Relaxed structures: P63/mmc Al5C3N(0001) on P63mc ZnO(0001)A

4 cells of Al5C3N(0001) on 4 of ZnO(0001)A, with [2-1-10] along [11-20]; the film is strained by −2.7% and −2.7% in the plane and +1.3% along its normal. The learned potential PET-MAD placed the film on the substrate, for up to three pairs of terminations. DFT then relaxed up to 6 Å on each side of the interface, with the rest of the substrate held and the rest of the film rigid, and the same atoms of each slab alone.

The interface (40 Al, 24 C, 8 N, 36 O and 36 Zn atoms), relaxed in r2SCAN+rVV10:
144
Lattice="6.4641 0 0 -3.232 5.5981 0 0 0 56" pbc="T T F"
Zn -1.612 2.805 6.54
O 4.848 1.049 7.373
O -0.094 3.686 7.375
O 3.323 3.683 7.377
O 1.618 0.936 7.457
Zn 1.617 4.669 7.778
Zn 0.112 1.801 8.149
Zn 3.119 1.805 8.147
Zn -1.618 4.797 8.152
O 1.617 4.664 9.852
O -0.005 1.868 10.094
O 3.227 1.868 10.095
O -1.617 4.663 10.095
Zn 4.846 0.889 10.642
Zn 0.038 3.752 10.644
Zn 3.193 3.752 10.645
Zn 1.614 0.933 10.687
O 1.616 0.933 12.629
O 4.848 0.933 12.629
O 0 3.732 12.629
O 3.232 3.732 12.629
Zn 0 1.866 13.254
Zn 3.232 1.866 13.254
Zn -1.616 4.665 13.254
Zn 1.616 4.665 13.254
O 0 1.866 15.23
O 3.232 1.866 15.23
O -1.616 4.665 15.23
O 1.616 4.665 15.23
Zn 1.616 0.933 15.855
Zn 4.848 0.933 15.855
Zn 0 3.732 15.855
Zn 3.232 3.732 15.855
O 1.616 0.933 17.831
O 4.848 0.933 17.831
O 0 3.732 17.831
O 3.232 3.732 17.831
Zn 0 1.866 18.456
Zn 3.232 1.866 18.456
Zn -1.616 4.665 18.456
Zn 1.616 4.665 18.456
O 0 1.866 20.432
O 3.232 1.866 20.432
O -1.616 4.665 20.432
O 1.616 4.665 20.432
Zn 1.616 0.933 21.057
Zn 4.848 0.933 21.057
Zn 0 3.732 21.057
Zn 3.232 3.732 21.057
O 1.616 0.933 23.033
O 4.848 0.933 23.033
O 0 3.732 23.033
O 3.232 3.732 23.033
Zn 0 1.866 23.658
Zn 3.232 1.866 23.658
Zn -1.616 4.665 23.658
Zn 1.616 4.665 23.658
O -0.047 1.892 25.638
O 3.276 1.891 25.638
O -1.617 4.612 25.638
O 1.615 4.664 25.63
Zn 1.615 0.932 25.974
Zn 4.847 0.889 26.327
Zn 0.037 3.753 26.327
Zn 3.193 3.753 26.326
O 1.613 0.932 27.919
O 4.846 0.915 28.312
O 0.012 3.739 28.312
O 3.215 3.739 28.311
Zn 0.07 1.823 28.601
Zn 3.156 1.823 28.599
Zn -1.619 4.748 28.599
Al 4.843 0.831 30.27
Al 0.083 3.783 30.27
Al 3.142 3.781 30.269
Al 1.613 0.932 30.725
C -0.024 1.877 30.721
C 3.253 1.877 30.72
C -1.617 4.637 30.72
C 1.615 4.663 30.882
Al -0.058 1.896 32.654
Al 3.288 1.896 32.653
Al -1.617 4.597 32.653
Al 1.616 4.662 32.73
C 1.616 0.93 33.611
C 4.847 0.947 33.698
C -0.015 3.721 33.697
C 3.246 3.721 33.698
Al 0.016 0.007 34.671
Al 3.215 0.007 34.671
Al 1.615 2.778 34.671
Al 4.847 2.797 34.702
C 1.615 2.796 36.596
C 4.847 2.796 36.596
C -0.001 5.596 36.596
C 3.231 5.596 36.596
Al 1.615 0.931 36.907
Al 4.848 0.931 36.907
Al -0.001 3.73 36.907
Al 3.231 3.73 36.907
N 1.616 0.93 38.933
N 4.848 0.93 38.933
Al 1.616 2.796 38.932
Al 4.848 2.796 38.932
N 0 3.729 38.933
N 3.232 3.729 38.933
Al 0 5.595 38.932
Al 3.232 5.595 38.932
Al 1.616 0.931 40.96
Al 4.848 0.931 40.96
Al 0 3.73 40.96
Al 3.232 3.73 40.96
C 1.616 2.797 41.272
C 4.848 2.797 41.272
C 0 5.596 41.272
C 3.232 5.596 41.272
Al -1.615 2.797 43.188
Al 1.617 2.797 43.188
Al -3.231 5.597 43.188
Al 0.001 5.597 43.188
C 1.617 0.932 44.189
C 4.849 0.932 44.189
C 0.001 3.731 44.189
C 3.233 3.731 44.189
Al 0.001 1.865 45.188
Al 3.233 1.865 45.188
Al -1.615 4.664 45.188
Al 1.617 4.664 45.188
C 0.002 1.861 47.095
C 3.234 1.861 47.095
C -1.614 4.66 47.095
C 1.618 4.66 47.095
Al 1.618 0.927 47.433
Al 4.85 0.927 47.433
Al 0.002 3.727 47.433
Al 3.234 3.727 47.433
Al 0.003 1.861 49.355
Al 3.235 1.861 49.355
Al -1.613 4.66 49.355
Al 1.619 4.66 49.355
N 1.62 0.927 49.494
N 4.852 0.927 49.494
N 0.004 3.727 49.494
N 3.236 3.727 49.494

The strained slab of P63/mmc Al5C3N(0001) alone (40 Al, 24 C and 8 N atoms), relaxed in r2SCAN+rVV10:
72
Lattice="6.4641 0 0 -3.232 5.5981 0 0 0 33.6" pbc="T T F"
Al 1.613 0.932 7.298
Al 4.845 0.932 7.297
Al -0.003 3.731 7.297
Al 3.229 3.731 7.298
C -0.003 1.865 7.564
C 3.229 1.865 7.564
C -1.619 4.664 7.564
C 1.613 4.664 7.564
Al -0.002 1.866 9.497
Al 3.229 1.866 9.497
Al -1.619 4.665 9.497
Al 1.614 4.665 9.497
C 1.614 0.933 10.504
C 4.846 0.933 10.503
C -0.002 3.732 10.504
C 3.23 3.732 10.504
Al 3.23 0 11.506
Al 6.462 0.001 11.506
Al 1.614 2.8 11.506
Al 4.846 2.799 11.506
C 3.23 0.002 13.422
C 6.462 0.002 13.422
C 1.614 2.801 13.422
C 4.846 2.801 13.422
Al 1.614 0.935 13.733
Al 4.846 0.935 13.733
Al -0.002 3.734 13.733
Al 3.23 3.734 13.733
Al 3.23 0.002 15.758
Al 6.462 0.002 15.758
N 1.614 0.935 15.759
N 4.846 0.935 15.759
Al 1.614 2.801 15.758
Al 4.846 2.801 15.758
N -0.002 3.734 15.759
N 3.23 3.734 15.759
Al 1.615 0.936 17.786
Al 4.847 0.936 17.786
Al -0.001 3.735 17.786
Al 3.231 3.735 17.786
C -0.001 0.003 18.098
C 3.231 0.003 18.098
C -1.618 2.802 18.098
C 1.615 2.802 18.098
Al -0.001 0.003 20.014
Al 3.231 0.003 20.014
Al -1.617 2.802 20.014
Al 1.615 2.802 20.014
C 1.616 0.936 21.015
C 4.848 0.936 21.015
C 0 3.735 21.015
C 3.232 3.735 21.015
Al 0 1.869 22.014
Al 3.232 1.869 22.014
Al -1.616 4.668 22.014
Al 1.616 4.668 22.014
C 0.001 1.865 23.921
C 3.233 1.865 23.921
C -1.615 4.665 23.921
C 1.617 4.665 23.921
Al 1.616 0.932 24.259
Al 4.848 0.932 24.259
Al 0 3.731 24.259
Al 3.232 3.731 24.259
Al 0.002 1.865 26.181
Al 3.234 1.865 26.181
Al -1.615 4.664 26.181
Al 1.618 4.664 26.181
N 1.618 0.932 26.32
N 4.85 0.932 26.32
N 0.002 3.731 26.32
N 3.234 3.731 26.32

The interface (40 Al, 24 C, 8 N, 36 O and 36 Zn atoms), relaxed in r2SCAN+rVV10:
144
Lattice="6.4641 0 0 -3.232 5.5981 0 0 0 57.6" pbc="T T F"
Zn -1.612 2.805 7.173
O 4.848 1.049 8.005
O -0.094 3.686 8.007
O 3.323 3.683 8.009
O 1.618 0.936 8.089
Zn 1.617 4.669 8.41
Zn 0.112 1.801 8.781
Zn 3.119 1.805 8.78
Zn -1.618 4.797 8.784
O 1.617 4.664 10.484
O -0.005 1.868 10.726
O 3.227 1.868 10.727
O -1.617 4.663 10.728
Zn 1.614 0.933 11.319
Zn 4.846 0.889 11.275
Zn 0.038 3.752 11.276
Zn 3.193 3.752 11.277
O 1.616 0.933 13.261
O 4.848 0.933 13.261
O 0 3.732 13.261
O 3.232 3.732 13.261
Zn 0 1.866 13.886
Zn 3.232 1.866 13.886
Zn -1.616 4.665 13.886
Zn 1.616 4.665 13.886
O 0 1.866 15.862
O 3.232 1.866 15.862
O -1.616 4.665 15.862
O 1.616 4.665 15.862
Zn 1.616 0.933 16.488
Zn 4.848 0.933 16.488
Zn 0 3.732 16.488
Zn 3.232 3.732 16.488
O 1.616 0.933 18.463
O 4.848 0.933 18.463
O 0 3.732 18.463
O 3.232 3.732 18.463
Zn 0 1.866 19.088
Zn 3.232 1.866 19.088
Zn -1.616 4.665 19.088
Zn 1.616 4.665 19.088
O 0 1.866 21.064
O 3.232 1.866 21.064
O -1.616 4.665 21.064
O 1.616 4.665 21.064
Zn 1.616 0.933 21.689
Zn 4.848 0.933 21.689
Zn 0 3.732 21.689
Zn 3.232 3.732 21.689
O 1.616 0.933 23.665
O 4.848 0.933 23.665
O 0 3.732 23.665
O 3.232 3.732 23.665
Zn 0 1.866 24.29
Zn 3.232 1.866 24.29
Zn -1.616 4.665 24.29
Zn 1.616 4.665 24.29
O -0.052 1.853 26.25
O 3.275 1.89 26.337
O -1.653 4.625 26.25
O 1.653 4.686 26.255
Zn 1.601 0.924 26.662
Zn 0.025 3.746 26.807
Zn 4.87 0.879 27.011
Zn 3.197 3.777 27.011
O 1.55 0.894 28.629
O 0.107 3.793 28.711
O 4.882 0.985 29.047
O 3.294 3.735 29.046
Zn 3.13 1.807 29.087
Zn 0.115 2.013 29.254
Zn -1.43 4.69 29.254
Al 4.807 0.835 30.914
Al 3.126 3.746 30.914
N -0.045 1.831 31.316
N 3.187 1.84 31.266
N -1.668 4.643 31.316
N 1.58 4.644 31.4
Al -0.022 3.719 31.63
Al 1.579 0.911 31.665
Al 3.271 1.888 33.386
Al 1.649 4.683 33.38
Al -0.111 1.806 33.462
Al -1.721 4.595 33.462
C 1.588 0.917 33.708
C -0.033 3.713 33.718
C 4.786 0.901 33.897
C 3.172 3.696 33.897
Al 1.598 0.924 35.683
Al -0.02 3.722 35.683
Al 4.805 0.913 35.766
Al 3.191 3.709 35.766
C -0.031 1.85 36.731
C 3.201 1.85 36.731
C -1.647 4.649 36.731
C 1.585 4.649 36.731
Al 1.585 2.783 37.732
Al 4.817 2.783 37.732
Al -0.032 5.582 37.732
Al 3.201 5.582 37.732
C 1.583 2.784 39.648
C 4.815 2.784 39.648
C -0.033 5.582 39.648
C 3.199 5.582 39.648
Al -0.033 1.85 39.959
Al 3.199 1.85 39.959
Al -1.649 4.649 39.959
Al 1.583 4.649 39.959
N -0.033 1.849 41.985
N 3.199 1.849 41.985
Al 1.583 2.783 41.984
Al 4.815 2.783 41.984
N -1.649 4.648 41.985
N 1.583 4.648 41.985
Al -0.033 5.582 41.984
Al 3.199 5.582 41.984
Al -0.033 1.849 44.012
Al 3.199 1.849 44.012
Al -1.649 4.648 44.012
Al 1.583 4.648 44.012
C 1.583 2.782 44.324
C 4.815 2.782 44.324
C -0.033 5.581 44.324
C 3.199 5.581 44.324
Al 1.583 2.78 46.236
Al 4.815 2.78 46.236
Al -0.033 5.579 46.236
Al 3.199 5.579 46.236
C -0.032 1.847 47.226
C 3.2 1.847 47.226
C -1.648 4.646 47.226
C 1.584 4.646 47.226
Al 1.587 0.914 48.246
Al 4.819 0.914 48.246
Al -0.03 3.713 48.246
Al 3.203 3.713 48.246
C 1.581 0.916 50.18
C 4.813 0.916 50.18
C -0.035 3.715 50.18
C 3.197 3.715 50.18
Al -0.035 1.848 50.466
Al 3.197 1.848 50.466
Al -1.651 4.648 50.466
Al 1.581 4.648 50.466

The strained slab of P63/mmc Al5C3N(0001) alone (40 Al, 24 C and 8 N atoms), relaxed in r2SCAN+rVV10:
72
Lattice="6.4641 0 0 -3.232 5.5981 0 0 0 33.6" pbc="T T F"
N -0.035 1.845 7.278
N 3.197 1.845 7.278
N -1.651 4.644 7.278
N 1.581 4.644 7.278
Al 1.581 0.912 7.413
Al 4.813 0.912 7.413
Al -0.035 3.711 7.413
Al 3.197 3.711 7.413
Al -0.035 1.845 9.335
Al 3.197 1.845 9.335
Al -1.651 4.644 9.335
Al 1.581 4.644 9.335
C 1.581 0.912 9.668
C 4.813 0.912 9.668
C -0.035 3.711 9.668
C 3.197 3.711 9.668
Al 1.581 0.913 11.581
Al 4.813 0.913 11.581
Al -0.035 3.712 11.581
Al 3.197 3.712 11.581
C -0.035 1.846 12.584
C 3.197 1.846 12.584
C -1.651 4.645 12.584
C 1.581 4.645 12.584
Al 1.581 2.779 13.585
Al 4.813 2.779 13.585
Al -0.035 5.578 13.585
Al 3.197 5.578 13.585
C 1.58 2.779 15.501
C 4.812 2.779 15.501
C -0.036 5.579 15.501
C 3.196 5.579 15.501
Al -0.036 1.846 15.812
Al 3.196 1.846 15.812
Al -1.652 4.645 15.812
Al 1.58 4.645 15.812
N -0.036 1.845 17.838
N 3.196 1.845 17.838
Al 1.58 2.778 17.837
Al 4.812 2.778 17.837
N -1.652 4.644 17.838
N 1.58 4.644 17.838
Al -0.036 5.577 17.837
Al 3.196 5.577 17.837
Al -0.037 1.845 19.865
Al 3.195 1.845 19.865
Al -1.653 4.644 19.865
Al 1.579 4.644 19.865
C 1.579 2.778 20.177
C 4.811 2.778 20.177
C -0.037 5.577 20.177
C 3.195 5.577 20.177
Al 1.58 2.776 22.089
Al 4.812 2.776 22.089
Al -0.036 5.575 22.089
Al 3.196 5.575 22.089
C -0.036 1.843 23.079
C 3.196 1.843 23.079
C -1.652 4.642 23.079
C 1.58 4.642 23.079
Al 1.583 0.91 24.099
Al 4.815 0.91 24.099
Al -0.033 3.709 24.099
Al 3.199 3.709 24.099
C 1.578 0.912 26.033
C 4.81 0.912 26.033
C -0.038 3.711 26.033
C 3.194 3.711 26.033
Al -0.038 1.845 26.319
Al 3.194 1.845 26.319
Al -1.654 4.644 26.319
Al 1.578 4.644 26.319

The interface (40 Al, 24 C, 8 N, 36 O and 36 Zn atoms), relaxed in r2SCAN+rVV10:
144
Lattice="6.4641 0 0 -3.232 5.5981 0 0 0 57.6" pbc="T T F"
O 1.612 0.902 6.943
O -0.032 3.749 6.948
O 3.259 3.75 6.946
Zn 0.236 2.005 7.524
Zn 2.99 2.005 7.521
Zn 1.613 4.393 7.514
Zn -1.618 4.667 7.452
O -0.012 1.861 9.464
O 3.242 1.861 9.46
O -1.617 4.666 9.501
O 1.615 4.678 9.457
Zn 1.615 0.912 10.1
Zn 4.846 0.931 10.103
Zn -0.019 3.743 10.099
Zn 3.249 3.742 10.098
O 1.616 0.933 12.069
O 4.848 0.933 12.069
O 0 3.732 12.069
O 3.232 3.732 12.069
Zn 0 1.866 12.695
Zn 3.232 1.866 12.695
Zn -1.616 4.665 12.695
Zn 1.616 4.665 12.695
O 0 1.866 14.671
O 3.232 1.866 14.671
O -1.616 4.665 14.671
O 1.616 4.665 14.671
Zn 1.616 0.933 15.296
Zn 4.848 0.933 15.296
Zn 0 3.732 15.296
Zn 3.232 3.732 15.296
O 1.616 0.933 17.271
O 4.848 0.933 17.271
O 0 3.732 17.271
O 3.232 3.732 17.271
Zn 0 1.866 17.897
Zn 3.232 1.866 17.897
Zn -1.616 4.665 17.897
Zn 1.616 4.665 17.897
O 0 1.866 19.872
O 3.232 1.866 19.872
O -1.616 4.665 19.872
O 1.616 4.665 19.872
Zn 1.616 0.933 20.498
Zn 4.848 0.933 20.498
Zn 0 3.732 20.498
Zn 3.232 3.732 20.498
O 1.616 0.933 22.473
O 4.848 0.933 22.473
O 0 3.732 22.473
O 3.232 3.732 22.473
Zn 0 1.866 23.099
Zn 3.232 1.866 23.099
Zn -1.616 4.665 23.099
Zn 1.616 4.665 23.099
O -0.05 1.84 25.092
O 3.264 1.84 25.093
O -1.626 4.663 25.052
O 1.607 4.71 25.092
Zn 1.607 0.946 25.621
Zn 0.003 3.723 25.62
Zn 3.21 3.722 25.622
Zn 4.839 0.931 25.878
O 1.599 0.895 27.584
O -0.048 3.747 27.582
O 3.246 3.747 27.586
O 4.83 0.93 27.988
Zn -1.632 4.662 27.974
Zn 0.086 1.923 28.388
Zn 3.109 1.924 28.391
Zn 1.598 4.541 28.39
O 1.594 2.796 29.395
Al 1.585 2.794 31.153
N -1.649 4.66 31.506
N -0.033 1.861 31.556
N 3.201 1.86 31.558
N 1.583 4.662 31.557
Al 4.815 2.79 31.74
Al -0.03 5.595 31.74
Al 3.195 5.596 31.74
Al 0.023 1.896 33.589
Al 3.141 1.895 33.589
Al 1.58 4.595 33.589
Al -1.651 4.661 33.655
C 3.209 0 33.938
C 6.421 0.001 33.939
C 4.816 2.782 33.938
C 1.584 2.793 34.105
Al 4.816 2.784 35.875
Al -0.025 5.597 35.876
Al 3.191 5.597 35.876
Al 1.584 2.793 35.96
C -0.032 1.86 36.904
C 3.2 1.86 36.904
C -1.648 4.659 36.904
C 1.584 4.659 36.904
Al 1.584 0.927 37.905
Al 4.816 0.927 37.905
Al -0.032 3.726 37.905
Al 3.2 3.726 37.905
C 1.583 0.926 39.821
C 4.815 0.926 39.821
C -0.033 3.725 39.821
C 3.199 3.725 39.821
Al -0.033 1.859 40.132
Al 3.199 1.859 40.132
Al -1.649 4.658 40.132
Al 1.583 4.658 40.132
Al 1.584 0.925 42.157
Al 4.816 0.925 42.157
N -0.032 1.859 42.158
N 3.2 1.859 42.158
Al -0.032 3.724 42.157
Al 3.2 3.724 42.157
N -1.648 4.658 42.158
N 1.584 4.658 42.158
Al -0.032 1.858 44.185
Al 3.2 1.858 44.185
Al -1.648 4.657 44.185
Al 1.584 4.657 44.185
C 1.584 0.925 44.497
C 4.816 0.925 44.497
C -0.032 3.724 44.497
C 3.2 3.724 44.497
Al 1.586 0.924 46.409
Al 4.818 0.924 46.409
Al -0.03 3.723 46.409
Al 3.202 3.723 46.409
C -0.03 1.857 47.399
C 3.202 1.857 47.399
C -1.646 4.656 47.399
C 1.586 4.656 47.399
Al 1.588 2.793 48.419
Al 4.82 2.793 48.419
Al -0.028 5.592 48.419
Al 3.204 5.592 48.419
C 1.584 2.789 50.353
C 4.816 2.789 50.353
C -0.033 5.588 50.353
C 3.2 5.588 50.353
Al -0.032 1.856 50.639
Al 3.2 1.856 50.639
Al -1.649 4.655 50.639
Al 1.584 4.655 50.639
